Relaxed point defects in GaTiRu2 (Fm-3m)

Each is one defect in a periodic cell, named by the atoms that it adds and removes. Nearby atoms may have rearranged, and its site needn't be the most stable one. Unless it was free, the lattice is the bulk crystal's, which may come from another functional.

One interstitial H atom (Ga8HRu16Ti8), relaxed in r2SCAN with the lattice free:
33
Lattice="0.0035 -6.078 -6.0695 -0.0035 -6.078 6.0695 -6.0727 0 -6.066" pbc="T T T"
Ga -6.068 -9.103 -9.085
Ti -6.061 -6.078 -9.071
Ga -3.034 -6.078 -9.073
Ga -6.068 -3.054 -9.085
Ru -4.549 -7.6 -7.564
Ru -4.549 -4.557 -7.564
Ga -6.055 -6.078 -6.054
Ti -3.044 -6.078 -6.05
Ga -3.022 -9.109 -6.04
Ga -0.093 -6.078 -5.985
Ga -3.022 -3.048 -6.04
Ru -4.545 -10.643 -4.538
Ru -4.553 -7.597 -4.528
Ru -1.521 -7.612 -4.518
Ru -4.553 -4.559 -4.528
Ru -1.521 -4.545 -4.518
Ru -4.545 -1.514 -4.538
Ti -3.029 -9.133 -3.021
Ga -3.017 -6.078 -3.035
Ti -3.029 -3.024 -3.021
Ru -1.51 -10.639 -1.499
Ru -4.545 -7.665 -1.504
Ru -1.517 -7.597 -1.494
Ru -1.517 -4.559 -1.494
Ru -4.545 -4.492 -1.504
Ru -1.51 -1.518 -1.499
H -4.539 -6.078 -0.963
Ti 0 -9.109 0.024
Ti 0 -3.048 0.024
Ti -2.944 -6.078 0.079
Ru -1.501 -7.596 1.547
Ru -1.501 -4.56 1.547
Ti -0.007 -6.078 3.042
